Relaxed structures: W(110) on N-ended TaN(0001) (tungsten carbide structure)

The metal film is strained to fit the substrate, and the learned potential PET-MAD placed it. DFT then relaxed the substrate's upper half and the film's two nearest planes, with the rest of the film rigid.

The substrate's slab alone (39 N and 39 Ta atoms), relaxed in r2SCAN+rVV10:
78
Lattice="-7.3246 2.5373 0 -1.4649 -12.6865 0 0 0 26.4664" pbc="T T F"
Ta -5.855 -10.152 5.5
Ta -2.925 -10.152 5.5
Ta -7.32 -7.615 5.5
Ta -4.39 -7.615 5.5
Ta -1.46 -7.615 5.5
Ta -5.855 -5.078 5.5
Ta -2.925 -5.078 5.5
Ta -7.32 -2.54 5.5
Ta -4.39 -2.54 5.5
Ta -1.46 -2.54 5.5
Ta -5.855 -0.003 5.5
Ta -2.925 -0.003 5.5
Ta -7.32 2.534 5.5
N -4.395 -10.994 6.962
N -1.465 -10.994 6.962
N -5.86 -8.457 6.962
N -2.93 -8.457 6.962
N -7.325 -5.92 6.962
N -4.395 -5.92 6.962
N -1.465 -5.92 6.962
N -5.86 -3.382 6.962
N -2.93 -3.382 6.962
N -7.325 -0.845 6.962
N -4.395 -0.845 6.962
N -1.465 -0.845 6.962
N -5.86 1.692 6.962
Ta -5.86 -10.149 8.377
Ta -2.93 -10.149 8.377
Ta -7.325 -7.612 8.377
Ta -4.395 -7.612 8.377
Ta -1.465 -7.612 8.377
Ta -5.86 -5.075 8.377
Ta -2.93 -5.075 8.377
Ta -7.325 -2.537 8.377
Ta -4.395 -2.537 8.377
Ta -1.465 -2.537 8.377
Ta -5.86 0 8.377
Ta -2.93 0 8.377
Ta 0 0 8.377
N -4.395 -10.995 9.773
N -1.465 -10.995 9.773
N -5.86 -8.458 9.773
N -2.93 -8.457 9.773
N -7.325 -5.92 9.773
N -4.395 -5.92 9.773
N -1.465 -5.92 9.773
N -5.86 -3.383 9.773
N -2.93 -3.383 9.773
N -7.325 -0.846 9.773
N -4.395 -0.846 9.773
N -1.465 -0.846 9.773
N -5.86 1.692 9.773
Ta -1.465 -12.685 11.346
Ta -5.86 -10.147 11.346
Ta -2.93 -10.147 11.346
Ta -7.325 -7.61 11.346
Ta -4.395 -7.61 11.346
Ta -1.465 -7.61 11.346
Ta -5.86 -5.073 11.346
Ta -2.93 -5.073 11.346
Ta -7.325 -2.535 11.346
Ta -4.395 -2.535 11.346
Ta -1.465 -2.535 11.346
Ta -5.86 0.002 11.346
Ta -2.93 0.002 11.346
N -4.394 -10.994 12.383
N -1.464 -10.994 12.383
N -5.859 -8.456 12.383
N -2.929 -8.456 12.383
N -7.324 -5.919 12.383
N -4.394 -5.919 12.383
N -1.464 -5.919 12.383
N -5.859 -3.382 12.383
N -2.929 -3.382 12.383
N -7.324 -0.845 12.383
N -4.394 -0.844 12.383
N -1.464 -0.845 12.383
N -5.859 1.693 12.383

The strained film alone (56 W atoms), relaxed in r2SCAN+rVV10:
56
Lattice="-7.3246 2.5373 0 -1.4649 -12.6865 0 0 0 26.4664" pbc="T T F"
W -1.744 -12.063 14.452
W -6.348 -9.526 14.452
W -3.627 -9.526 14.452
W -8.231 -6.988 14.452
W -5.51 -6.988 14.452
W -2.79 -6.988 14.452
W -7.394 -4.451 14.452
W -4.673 -4.451 14.452
W -1.953 -4.451 14.452
W -6.557 -1.914 14.452
W -3.836 -1.914 14.452
W -1.116 -1.914 14.452
W -5.72 0.623 14.452
W -2.999 0.624 14.452
W -5.403 -10.799 16.642
W -2.682 -10.799 16.642
W -7.286 -8.261 16.642
W -4.566 -8.261 16.642
W -1.845 -8.261 16.642
W -6.449 -5.724 16.642
W -3.729 -5.724 16.642
W -1.008 -5.724 16.642
W -5.612 -3.187 16.642
W -2.892 -3.187 16.642
W -7.496 -0.649 16.642
W -4.775 -0.649 16.642
W -2.054 -0.649 16.642
W -6.659 1.888 16.642
W -1.741 -12.068 18.91
W -6.345 -9.53 18.91
W -3.624 -9.53 18.91
W -8.228 -6.993 18.91
W -5.508 -6.993 18.91
W -2.787 -6.993 18.91
W -7.391 -4.456 18.91
W -4.671 -4.456 18.91
W -1.95 -4.456 18.91
W -6.554 -1.919 18.91
W -3.833 -1.919 18.91
W -1.113 -1.919 18.91
W -5.717 0.619 18.91
W -2.996 0.619 18.91
W -5.403 -10.799 21.145
W -2.683 -10.799 21.145
W -7.287 -8.262 21.145
W -4.566 -8.262 21.145
W -1.845 -8.262 21.145
W -6.449 -5.725 21.145
W -3.729 -5.725 21.145
W -1.008 -5.725 21.145
W -5.612 -3.187 21.145
W -2.892 -3.187 21.145
W -4.775 -0.65 21.145
W -2.055 -0.65 21.145
W -7.496 -0.65 21.145
W -6.659 1.887 21.145
